Relaxed structures: RbVN2

In RbVN2, every Rb atom was replaced by Na or K. Each began in the structure of RbVN2, and the atoms and the lattice relaxed within its symmetry.

RbVN2 (Fd-3m), relaxed in LDA (GPAW):
{"group": "Fd-3m", "origin": 2, "cell": {"a": 8.12}, "sites": [["N", "16d", 0, 0, 0.5], ["Rb", "8a", 0.125, 0.125, 0.125], ["V", "8b", 0.125, 0.125, 0.625]]}

RbVN2 (Fd-3m), relaxed in r2SCAN+SOC (VASP):
{"group": "Fd-3m", "origin": 2, "cell": {"a": 8.254}, "sites": [["N", "16d", 0, 0, 0.5], ["Rb", "8a", 0.125, 0.125, 0.125], ["V", "8b", 0.125, 0.125, 0.625]]}

RbVN2 (Fd-3m), relaxed in SCAN+rVV10 (VASP):
{"group": "Fd-3m", "origin": 2, "cell": {"a": 8.234}, "sites": [["N", "16d", 0, 0, 0.5], ["Rb", "8a", 0.125, 0.125, 0.125], ["V", "8b", 0.125, 0.125, 0.625]]}

RbVN2 (Fd-3m), relaxed in HSE03 (VASP):
{"group": "Fd-3m", "origin": 2, "cell": {"a": 8.217}, "sites": [["N", "16d", 0, 0, 0.5], ["Rb", "8a", 0.125, 0.125, 0.125], ["V", "8b", 0.125, 0.125, 0.625]]}

NaVN2 (Fd-3m), unstable to distortion according to a learned potential, relaxed in HSE06 (VASP):
{"group": "Fd-3m", "origin": 2, "cell": {"a": 8.133}, "sites": [["N", "16d", 0, 0, 0.5], ["Na", "8a", 0.125, 0.125, 0.125], ["V", "8b", 0.125, 0.125, 0.625]]}

NaVN2 (Fd-3m), unstable to distortion according to a learned potential, relaxed in r2SCAN (VASP):
{"group": "Fd-3m", "origin": 2, "cell": {"a": 8.181}, "sites": [["N", "16d", 0, 0, 0.5], ["Na", "8a", 0.125, 0.125, 0.125], ["V", "8b", 0.125, 0.125, 0.625]]}

NaVN2 (Fd-3m), unstable to distortion according to a learned potential, relaxed in LDA (GPAW):
{"group": "Fd-3m", "origin": 2, "cell": {"a": 8.067}, "sites": [["N", "16d", 0, 0, 0.5], ["Na", "8a", 0.125, 0.125, 0.125], ["V", "8b", 0.125, 0.125, 0.625]]}

NaVN2 (Fd-3m), unstable to distortion according to a learned potential, relaxed in SCAN+rVV10 (VASP):
{"group": "Fd-3m", "origin": 2, "cell": {"a": 8.163}, "sites": [["N", "16d", 0, 0, 0.5], ["Na", "8a", 0.125, 0.125, 0.125], ["V", "8b", 0.125, 0.125, 0.625]]}

NaVN2 (Fd-3m), unstable to distortion according to a learned potential, relaxed in HSE03 (VASP):
{"group": "Fd-3m", "origin": 2, "cell": {"a": 8.138}, "sites": [["N", "16d", 0, 0, 0.5], ["Na", "8a", 0.125, 0.125, 0.125], ["V", "8b", 0.125, 0.125, 0.625]]}

KVN2 (Fd-3m), unstable to distortion according to a learned potential, relaxed in r2SCAN (VASP):
{"group": "Fd-3m", "origin": 2, "cell": {"a": 8.218}, "sites": [["K", "8a", 0.125, 0.125, 0.125], ["N", "16d", 0, 0, 0.5], ["V", "8b", 0.125, 0.125, 0.625]]}

KVN2 (Fd-3m), unstable to distortion according to a learned potential, relaxed in LDA (GPAW):
{"group": "Fd-3m", "origin": 2, "cell": {"a": 8.091}, "sites": [["K", "8a", 0.125, 0.125, 0.125], ["N", "16d", 0, 0, 0.5], ["V", "8b", 0.125, 0.125, 0.625]]}

KVN2 (Fd-3m), unstable to distortion according to a learned potential, relaxed in r2SCAN+SOC (VASP):
{"group": "Fd-3m", "origin": 2, "cell": {"a": 8.219}, "sites": [["K", "8a", 0.125, 0.125, 0.125], ["N", "16d", 0, 0, 0.5], ["V", "8b", 0.125, 0.125, 0.625]]}

KVN2 (Fd-3m), unstable to distortion according to a learned potential, relaxed in SCAN+rVV10 (VASP):
{"group": "Fd-3m", "origin": 2, "cell": {"a": 8.199}, "sites": [["K", "8a", 0.125, 0.125, 0.125], ["N", "16d", 0, 0, 0.5], ["V", "8b", 0.125, 0.125, 0.625]]}

KVN2 (Fd-3m), unstable to distortion according to a learned potential, relaxed in HSE03 (VASP):
{"group": "Fd-3m", "origin": 2, "cell": {"a": 8.181}, "sites": [["K", "8a", 0.125, 0.125, 0.125], ["N", "16d", 0, 0, 0.5], ["V", "8b", 0.125, 0.125, 0.625]]}

KVN2 (Fd-3m), held on the lattice of RbVN2, relaxed in HSE06 (VASP):
{"group": "Fd-3m", "origin": 2, "cell": {"a": 8.211}, "sites": [["K", "8a", 0.125, 0.125, 0.125], ["N", "16d", 0, 0, 0.5], ["V", "8b", 0.125, 0.125, 0.625]]}

KVN2 (Fd-3m), held on the lattice of RbVN2, relaxed in PBEsol (ABINIT):
{"group": "Fd-3m", "origin": 2, "cell": {"a": 8.227}, "sites": [["K", "8a", 0.125, 0.125, 0.125], ["N", "16d", 0, 0, 0.5], ["V", "8b", 0.125, 0.125, 0.625]]}

KVN2 (Fd-3m), held on the lattice of RbVN2, relaxed in r2SCAN (VASP):
{"group": "Fd-3m", "origin": 2, "cell": {"a": 8.253}, "sites": [["K", "8a", 0.125, 0.125, 0.125], ["N", "16d", 0, 0, 0.5], ["V", "8b", 0.125, 0.125, 0.625]]}

KVN2 (Fd-3m), held on the lattice of RbVN2, relaxed in LDA (GPAW):
{"group": "Fd-3m", "origin": 2, "cell": {"a": 8.12}, "sites": [["K", "8a", 0.125, 0.125, 0.125], ["N", "16d", 0, 0, 0.5], ["V", "8b", 0.125, 0.125, 0.625]]}

KVN2 (Fd-3m), held on the lattice of RbVN2, relaxed in SCAN+rVV10 (VASP):
{"group": "Fd-3m", "origin": 2, "cell": {"a": 8.234}, "sites": [["K", "8a", 0.125, 0.125, 0.125], ["N", "16d", 0, 0, 0.5], ["V", "8b", 0.125, 0.125, 0.625]]}

KVN2 (Fd-3m), held on the lattice of RbVN2, relaxed in HSE03 (VASP):
{"group": "Fd-3m", "origin": 2, "cell": {"a": 8.217}, "sites": [["K", "8a", 0.125, 0.125, 0.125], ["N", "16d", 0, 0, 0.5], ["V", "8b", 0.125, 0.125, 0.625]]}
